Relaxed structures: I4/m Nb5Se4(110) on Fm-3m CaSe(100)

6 cells of Nb5Se4(110) on 8 of CaSe(100), with [1-13] along [011]; the film is strained by +1.7% and −4.7% in the plane and +1.1% along its normal. The learned potential PET-MAD placed the film on the substrate, for up to three pairs of terminations. DFT then relaxed up to 6 Å on each side of the interface, with the rest of the substrate held and the rest of the film rigid, and the same atoms of each slab alone.

The interface (56 Ca, 60 Nb and 104 Se atoms), relaxed in r2SCAN+rVV10:
220
Lattice="-8.3727 0 0 -4.1864 -16.7454 0 0 0 46.08" pbc="T T F"
Se -10.466 -14.653 6.758
Se -6.279 -14.653 6.758
Se -10.466 -10.467 6.758
Se -6.279 -10.467 6.758
Se -6.279 -6.28 6.758
Se -2.093 -6.28 6.758
Se -6.279 -2.094 6.758
Se -2.093 -2.094 6.758
Ca -8.372 -12.56 6.87
Ca -4.186 -12.56 6.87
Ca -8.372 -8.374 6.87
Ca -4.186 -8.374 6.87
Ca -8.372 -4.187 6.87
Ca -4.186 -4.187 6.87
Ca -4.186 -0.001 6.87
Ca 0.001 -0.001 6.87
Ca -10.466 -14.652 9.723
Ca -6.279 -14.652 9.723
Ca -10.466 -10.466 9.723
Ca -6.279 -10.466 9.723
Ca -6.279 -6.28 9.723
Ca -2.093 -6.28 9.723
Ca -6.279 -2.093 9.723
Ca -2.093 -2.093 9.723
Se -8.374 -12.56 9.764
Se -4.188 -12.56 9.764
Se -8.374 -8.373 9.764
Se -4.188 -8.373 9.764
Se -8.374 -4.187 9.764
Se -4.188 -4.187 9.764
Se -4.188 -0.001 9.764
Se -0.002 -0.001 9.764
Se -10.466 -14.652 12.702
Se -6.279 -14.652 12.702
Ca -8.373 -12.559 12.702
Ca -4.186 -12.559 12.702
Se -10.466 -10.466 12.702
Se -6.279 -10.466 12.702
Ca -8.373 -8.373 12.702
Ca -4.186 -8.373 12.702
Se -6.28 -6.279 12.702
Se -2.093 -6.279 12.702
Ca -8.373 -4.186 12.702
Ca -4.186 -4.186 12.702
Se -6.28 -2.093 12.702
Se -2.093 -2.093 12.702
Ca -4.186 0 12.702
Ca 0 0 12.702
Ca -10.466 -14.652 15.662
Ca -6.279 -14.652 15.662
Se -8.373 -12.559 15.662
Se -4.186 -12.559 15.662
Ca -10.466 -10.466 15.662
Ca -6.279 -10.466 15.662
Se -8.373 -8.373 15.662
Se -4.186 -8.373 15.662
Ca -6.28 -6.279 15.662
Ca -2.093 -6.279 15.662
Se -8.373 -4.186 15.662
Se -4.186 -4.186 15.662
Ca -6.28 -2.093 15.662
Ca -2.093 -2.093 15.662
Se -4.186 0 15.662
Se 0 0 15.662
Se -10.466 -14.652 18.622
Se -6.279 -14.652 18.622
Ca -8.373 -12.559 18.622
Ca -4.186 -12.559 18.622
Se -10.466 -10.466 18.622
Se -6.279 -10.466 18.622
Ca -8.373 -8.373 18.622
Ca -4.186 -8.373 18.622
Se -6.28 -6.279 18.622
Se -2.093 -6.279 18.622
Ca -8.373 -4.186 18.622
Ca -4.186 -4.186 18.622
Se -6.28 -2.093 18.622
Se -2.093 -2.093 18.622
Ca -4.186 0 18.622
Ca 0 0 18.622
Ca -10.484 -14.662 21.515
Se -8.39 -12.562 21.537
Se -4.203 -12.572 21.543
Ca -6.279 -10.471 21.533
Ca -6.303 -14.654 21.601
Ca -10.481 -10.437 21.605
Se -8.372 -8.392 21.567
Se -4.169 -8.357 21.558
Ca -6.273 -6.279 21.568
Ca -2.056 -6.285 21.6
Se -8.346 -4.16 21.572
Se -4.173 -4.202 21.634
Ca -6.252 -2.115 21.591
Ca -2.103 -2.108 21.579
Se -4.199 -0.007 21.596
Se -0.007 -0.019 21.577
Se -10.541 -14.655 24.343
Ca -4.138 -12.559 24.422
Ca -8.469 -12.532 24.428
Se -6.254 -10.581 24.4
Se -6.307 -6.277 24.43
Se -2.112 -2.075 24.444
Ca -8.367 -16.725 24.531
Ca -8.274 -8.443 24.515
Ca -4.281 -8.336 24.477
Ca -8.378 -4.186 24.493
Ca -0.052 0.002 24.5
Se -1.885 -6.353 24.606
Se -10.547 -10.352 24.661
Ca -4.085 -4.318 24.674
Se -6.36 -14.621 24.821
Se -6.145 -2.203 24.987
Se -8.061 -12.007 27.216
Se -3.9 -6.465 27.174
Se -8.065 -0.751 27.279
Se -1.465 -3.773 27.428
Se -9.809 -15 27.48
Se -5.709 -9.313 27.462
Nb -7.239 -14.477 27.67
Nb -3.103 -8.946 27.744
Nb -9.687 -6.449 27.667
Nb -7.248 -3.236 27.698
Nb -5.489 -0.92 27.734
Nb -5.493 -11.979 27.797
Se -7.035 -5.97 28.107
Se -2.845 -0.427 28.113
Se -11.214 -11.613 28.151
Se -4.78 -14.45 28.323
Se -8.975 -8.877 28.281
Se -4.769 -3.336 28.316
Nb -9.255 -13.012 29.34
Nb -7.298 -10.539 29.35
Nb -5.086 -7.409 29.328
Nb -3.085 -5.002 29.326
Nb -0.9 -1.846 29.338
Nb -11.471 -16.1 29.383
Nb -8.69 -15.833 29.828
Nb -4.526 -10.241 29.826
Nb -8.715 -4.672 29.804
Nb -6.571 -13.132 29.976
Nb -2.386 -7.558 29.956
Nb -6.574 -1.965 29.968
Nb -6.002 -15.855 30.321
Nb -3.832 -12.898 30.317
Nb -10.197 -10.282 30.317
Nb -8.027 -7.308 30.291
Nb -6.021 -4.699 30.305
Nb -3.841 -1.73 30.302
Se -2.089 -3.354 31.346
Se -10.449 -14.501 31.37
Se -6.278 -8.919 31.356
Se -8.389 -11.715 31.495
Se -4.201 -6.131 31.481
Se -8.39 -0.552 31.496
Nb -7.967 -14.236 32.178
Nb -5.874 -11.445 32.178
Nb -3.781 -8.654 32.178
Nb -1.688 -5.863 32.178
Nb -7.967 -3.072 32.178
Nb -5.874 -0.281 32.178
Se -5.329 -14.064 32.302
Se -3.236 -11.274 32.302
Se -9.515 -8.483 32.302
Se -7.422 -5.692 32.302
Se -5.329 -2.901 32.302
Se -3.236 -0.11 32.302
Se -10.96 -16.331 34.538
Se -8.867 -13.541 34.538
Se -6.773 -10.75 34.538
Se -4.68 -7.959 34.538
Se -2.587 -5.168 34.538
Se -8.867 -2.377 34.538
Nb -8.324 -16.163 34.668
Nb -6.231 -13.372 34.668
Nb -4.137 -10.581 34.668
Nb -2.044 -7.79 34.668
Nb -8.324 -4.999 34.668
Nb -6.231 -2.208 34.668
Se -5.814 -15.89 35.335
Se -3.721 -13.099 35.335
Se -10 -10.308 35.335
Se -7.907 -7.517 35.335
Se -5.814 -4.726 35.335
Se -3.721 -1.935 35.335
Nb -10.342 -14.604 36.5
Nb -8.249 -11.813 36.5
Nb -6.155 -9.022 36.5
Nb -4.062 -6.231 36.5
Nb -1.969 -3.441 36.5
Nb -8.249 -0.65 36.5
Nb -7.583 -14.534 36.919
Nb -5.49 -11.743 36.919
Nb -3.397 -8.952 36.919
Nb -9.676 -6.161 36.919
Nb -7.583 -3.37 36.919
Nb -5.49 -0.579 36.919
Nb -4.83 -14.468 37.409
Nb -11.11 -11.677 37.409
Nb -9.017 -8.886 37.409
Nb -6.924 -6.095 37.409
Nb -4.83 -3.304 37.409
Nb -2.737 -0.514 37.409
Se -11.464 -15.963 38.605
Se -9.371 -13.172 38.605
Se -7.278 -10.381 38.605
Se -5.185 -7.591 38.605
Se -3.091 -4.8 38.605
Se -0.998 -2.009 38.605
Nb -8.913 -15.716 38.966
Nb -6.82 -12.925 38.966
Nb -4.727 -10.134 38.966
Nb -2.634 -7.343 38.966
Nb -8.913 -4.552 38.966
Nb -6.82 -1.762 38.966
Se -6.33 -15.5 39.421
Se -4.237 -12.709 39.421
Se -10.516 -9.918 39.421
Se -8.423 -7.128 39.421
Se -6.33 -4.337 39.421
Se -4.237 -1.546 39.421

The strained slab of I4/m Nb5Se4(110) alone (60 Nb and 48 Se atoms), relaxed in r2SCAN+rVV10:
108
Lattice="-8.3727 0 0 -4.1864 -16.7454 0 0 0 25.6" pbc="T T F"
Se -7.987 -12.017 6.617
Se -3.801 -6.435 6.617
Se -7.987 -0.853 6.617
Se -9.888 -14.966 6.949
Se -5.702 -9.384 6.949
Se -1.516 -3.802 6.949
Nb -7.323 -14.472 7.345
Nb -3.136 -8.89 7.345
Nb -7.323 -3.308 7.345
Nb -5.47 -12.036 7.363
Nb -9.656 -6.454 7.363
Nb -5.47 -0.873 7.363
Se -11.196 -11.595 7.675
Se -7.01 -6.013 7.675
Se -2.823 -0.431 7.675
Se -4.804 -14.496 7.857
Se -8.991 -8.914 7.857
Se -4.804 -3.332 7.857
Nb -11.486 -16.176 8.847
Nb -9.217 -13.006 8.817
Nb -7.3 -10.594 8.847
Nb -5.03 -7.424 8.817
Nb -3.114 -5.012 8.847
Nb -0.844 -1.842 8.817
Nb -8.712 -15.844 9.358
Nb -4.526 -10.262 9.359
Nb -8.712 -4.681 9.358
Nb -6.556 -13.16 9.547
Nb -2.37 -7.578 9.547
Nb -6.556 -1.996 9.547
Nb -3.829 -12.896 9.85
Nb -8.015 -7.315 9.85
Nb -3.829 -1.733 9.85
Nb -6.016 -15.895 9.864
Nb -10.203 -10.314 9.864
Nb -6.016 -4.732 9.864
Se -10.452 -14.525 10.872
Se -6.266 -8.943 10.872
Se -2.08 -3.361 10.872
Se -8.379 -11.742 11.024
Se -4.192 -6.16 11.024
Se -8.379 -0.578 11.024
Nb -7.966 -14.255 11.733
Nb -5.872 -11.464 11.733
Nb -3.779 -8.673 11.733
Nb -1.686 -5.882 11.733
Nb -7.966 -3.091 11.733
Nb -5.872 -0.3 11.733
Se -5.328 -14.084 11.857
Se -3.234 -11.293 11.857
Se -9.514 -8.502 11.857
Se -7.421 -5.711 11.857
Se -5.328 -2.92 11.857
Se -3.234 -0.129 11.857
Se -10.958 -16.351 14.093
Se -8.865 -13.56 14.093
Se -6.772 -10.769 14.093
Se -4.679 -7.978 14.093
Se -2.585 -5.187 14.093
Se -8.865 -2.396 14.093
Nb -8.322 -16.182 14.223
Nb -6.229 -13.391 14.223
Nb -4.136 -10.6 14.223
Nb -2.043 -7.809 14.223
Nb -8.322 -5.018 14.223
Nb -6.229 -2.227 14.223
Se -5.812 -15.909 14.89
Se -3.719 -13.118 14.89
Se -9.999 -10.327 14.89
Se -7.905 -7.536 14.89
Se -5.812 -4.745 14.89
Se -3.719 -1.954 14.89
Nb -10.34 -14.623 16.055
Nb -8.247 -11.832 16.055
Nb -6.154 -9.042 16.055
Nb -4.061 -6.251 16.055
Nb -1.968 -3.46 16.055
Nb -8.247 -0.669 16.055
Nb -7.582 -14.553 16.475
Nb -5.489 -11.762 16.475
Nb -3.396 -8.971 16.475
Nb -9.675 -6.18 16.475
Nb -7.582 -3.389 16.475
Nb -5.489 -0.599 16.475
Nb -4.829 -14.487 16.964
Nb -11.108 -11.696 16.964
Nb -9.015 -8.906 16.964
Nb -6.922 -6.115 16.964
Nb -4.829 -3.324 16.964
Nb -2.736 -0.533 16.964
Se -11.463 -15.983 18.161
Se -9.37 -13.192 18.161
Se -7.276 -10.401 18.161
Se -5.183 -7.61 18.161
Se -3.09 -4.819 18.161
Se -0.997 -2.028 18.161
Nb -8.912 -15.735 18.521
Nb -6.819 -12.944 18.521
Nb -4.725 -10.153 18.521
Nb -2.632 -7.362 18.521
Nb -8.912 -4.572 18.521
Nb -6.819 -1.781 18.521
Se -6.328 -15.52 18.976
Se -4.235 -12.729 18.976
Se -10.514 -9.938 18.976
Se -8.421 -7.147 18.976
Se -6.328 -4.356 18.976
Se -4.235 -1.565 18.976
